Relaxed structures: Os(0001) on N-ended MoN(11−20) (δ-MoN structure)

The metal film is strained to fit the substrate, and the learned potential PET-MAD placed it. DFT then relaxed the substrate's upper half and the film's two nearest planes, with the rest of the film rigid.

The interface (24 Mo, 24 N and 32 Os atoms), relaxed in r2SCAN+rVV10:
80
Lattice="0 -5.6299 0 9.9133 0 0 0 0 26.5429" pbc="T T F"
N 1.543 -4.289 5.501
N 6.487 -4.289 5.532
N 3.425 -1.473 5.532
N 8.369 -1.473 5.5
Mo 0.164 -2.909 5.664
Mo 5.072 -2.859 5.676
Mo 9.75 -0.094 5.665
Mo 4.842 -0.044 5.676
Mo 2.514 -5.617 6.649
Mo 7.398 -2.8 6.65
N 4.072 -4.188 6.888
N 9.051 -4.133 6.86
Mo 2.448 -2.816 6.882
N 5.84 -1.372 6.889
N 0.861 -1.318 6.861
Mo 7.464 -0.001 6.88
Mo 9.777 -5.621 8.288
N 1.652 -4.354 8.288
N 6.608 -4.176 8.288
Mo 0.136 -2.806 8.288
Mo 4.957 -2.835 8.288
N 8.261 -1.539 8.288
N 3.305 -1.361 8.288
Mo 4.957 -0.02 8.288
Mo 7.503 -5.621 9.601
Mo 2.41 -2.806 9.601
Mo 2.569 -5.621 9.747
N 4.107 -4.196 9.722
N 5.799 -1.335 9.714
N 9.126 -4.159 9.779
Mo 7.354 -2.801 9.759
N 0.76 -1.355 9.753
Mo 4.836 -5.62 11.146
N 6.603 -4.303 11.106
Mo 5.063 -2.81 11.073
N 3.341 -1.522 11.134
Mo 9.858 -2.733 11.247
Mo 9.905 -0.079 11.227
Mo 7.203 -0.107 12.441
N 4.14 -4.032 12.535
Mo 2.426 -3.001 12.482
Mo 7.405 -2.913 12.473
N 5.834 -1.551 12.541
N 1.143 -1.453 12.489
Mo 2.607 -0.052 12.487
N 0.917 -4.337 12.552
N 8.777 -1.218 12.573
N 8.008 -4.42 13.76
Os 6.159 -4.499 14.628
Os 1.314 -4.449 14.584
Os 3.929 -3.191 14.617
Os 6.178 -1.659 14.586
Os 1.347 -1.61 14.563
Os 8.922 -0.445 14.595
Os 8.986 -2.995 14.693
Os 3.897 -0.287 14.719
Os 9.645 -4.515 16.729
Os 2.233 -3.08 16.712
Os 7.172 -3.087 16.711
Os 4.687 -1.728 16.73
Os 2.216 -0.265 16.709
Os 7.172 -0.257 16.698
Os 4.718 -4.505 16.777
Os 9.703 -1.642 16.761
Os 1.393 -4.499 18.814
Os 6.35 -4.499 18.814
Os 3.871 -3.091 18.814
Os 8.828 -3.091 18.814
Os 1.393 -1.684 18.814
Os 6.35 -1.684 18.814
Os 3.871 -0.276 18.814
Os 8.828 -0.276 18.814
Os 4.697 -4.499 20.97
Os 9.654 -4.499 20.97
Os 2.219 -3.091 20.97
Os 7.176 -3.091 20.97
Os 4.697 -1.684 20.97
Os 9.654 -1.684 20.97
Os 2.219 -0.276 20.97
Os 7.176 -0.276 20.97

The substrate's slab alone (24 Mo and 24 N atoms), relaxed in r2SCAN+rVV10:
48
Lattice="0 -5.6299 0 9.9133 0 0 0 0 26.5429" pbc="T T F"
N 1.543 -4.289 5.5
N 6.487 -4.289 5.532
N 3.425 -1.473 5.532
N 8.369 -1.473 5.5
Mo 0.164 -2.909 5.664
Mo 5.072 -2.859 5.676
Mo 9.75 -0.094 5.665
Mo 4.842 -0.044 5.676
Mo 2.514 -5.617 6.649
Mo 7.398 -2.8 6.65
N 4.072 -4.188 6.888
N 9.051 -4.133 6.86
Mo 2.448 -2.816 6.882
N 5.84 -1.372 6.889
N 0.861 -1.318 6.861
Mo 7.464 -0.001 6.88
Mo 9.777 -5.621 8.288
N 1.652 -4.354 8.288
N 6.608 -4.176 8.288
Mo 0.136 -2.806 8.288
Mo 4.957 -2.835 8.288
N 8.261 -1.539 8.288
N 3.305 -1.361 8.288
Mo 4.957 -0.02 8.288
Mo 7.503 -5.621 9.601
Mo 2.41 -2.806 9.601
N 4.141 -4.207 9.708
N 5.786 -1.362 9.732
Mo 2.517 -5.625 9.753
N 9.128 -4.179 9.772
Mo 7.33 -2.825 9.753
N 0.733 -1.371 9.767
N 6.63 -4.316 11.12
N 3.346 -1.507 11.069
Mo 4.88 -5.626 11.243
Mo 5.046 -2.814 11.177
Mo 9.852 -2.815 11.285
Mo 9.89 -0.065 11.317
Mo 2.473 -2.883 12.301
Mo 2.549 -0.014 12.291
N 0.924 -4.241 12.368
N 4.026 -4.186 12.437
N 8.638 -1.5 12.358
Mo 7.24 -2.864 12.515
N 1.121 -1.41 12.453
Mo 7.307 -0.023 12.487
N 5.845 -1.41 12.566
N 7.459 -4.318 13.737

The substrate's slab alone (24 Mo and 24 N atoms), relaxed in r2SCAN+rVV10:
48
Lattice="0 -5.6299 0 9.9133 0 0 0 0 26.5429" pbc="T T F"
N 1.543 -4.289 5.5
N 6.487 -4.289 5.532
N 3.425 -1.473 5.532
N 8.369 -1.473 5.5
Mo 0.164 -2.909 5.664
Mo 5.072 -2.859 5.676
Mo 9.75 -0.094 5.665
Mo 4.842 -0.044 5.676
Mo 2.514 -5.617 6.649
Mo 7.398 -2.8 6.65
N 4.072 -4.188 6.888
N 9.051 -4.133 6.86
Mo 2.448 -2.816 6.882
N 5.84 -1.372 6.889
N 0.861 -1.318 6.861
Mo 7.464 -0.001 6.88
Mo 9.777 -5.621 8.288
N 1.652 -4.354 8.288
N 6.608 -4.176 8.288
Mo 0.136 -2.806 8.288
Mo 4.957 -2.835 8.288
N 8.261 -1.539 8.288
N 3.305 -1.361 8.288
Mo 4.957 -0.02 8.288
Mo 7.503 -5.621 9.601
Mo 2.41 -2.806 9.601
N 4.139 -4.174 9.745
N 5.774 -1.36 9.746
Mo 2.595 -5.625 9.762
N 9.151 -4.188 9.776
Mo 7.318 -2.81 9.761
N 0.763 -1.372 9.776
N 6.638 -4.321 11.148
N 3.276 -1.507 11.148
Mo 0.042 -5.607 11.199
Mo 4.801 -5.565 11.221
Mo 5.114 -2.75 11.223
Mo 9.873 -2.796 11.2
N 0.992 -4.233 12.443
N 8.924 -1.418 12.44
N 3.951 -4.157 12.51
Mo 2.442 -2.831 12.482
Mo 7.405 -2.824 12.496
N 5.964 -1.343 12.51
Mo 2.511 -0.008 12.497
Mo 7.473 -0.017 12.481
N 7.582 -4.263 13.701
N 2.334 -1.447 13.701

The strained film alone (32 Os atoms), relaxed in r2SCAN+rVV10:
32
Lattice="0 -5.6299 0 9.9133 0 0 0 0 26.5429" pbc="T T F"
Os 4.682 -5.284 16.171
Os 9.639 -5.284 16.171
Os 2.204 -3.877 16.171
Os 7.16 -3.877 16.171
Os 4.682 -2.469 16.171
Os 9.639 -2.469 16.171
Os 2.204 -1.062 16.171
Os 7.16 -1.062 16.171
Os 3.033 -5.284 18.198
Os 7.989 -5.284 18.198
Os 0.554 -3.877 18.198
Os 5.511 -3.877 18.198
Os 3.033 -2.469 18.198
Os 7.989 -2.469 18.198
Os 0.554 -1.062 18.198
Os 5.511 -1.062 18.198
Os 4.681 -5.283 20.287
Os 9.638 -5.283 20.287
Os 2.203 -3.876 20.287
Os 7.16 -3.876 20.287
Os 4.681 -2.468 20.287
Os 9.638 -2.468 20.287
Os 2.203 -1.061 20.287
Os 7.16 -1.061 20.287
Os 3.029 -5.283 22.442
Os 7.986 -5.283 22.442
Os 0.551 -3.876 22.442
Os 5.508 -3.876 22.442
Os 3.029 -2.468 22.442
Os 7.986 -2.468 22.442
Os 0.551 -1.061 22.442
Os 5.508 -1.061 22.442
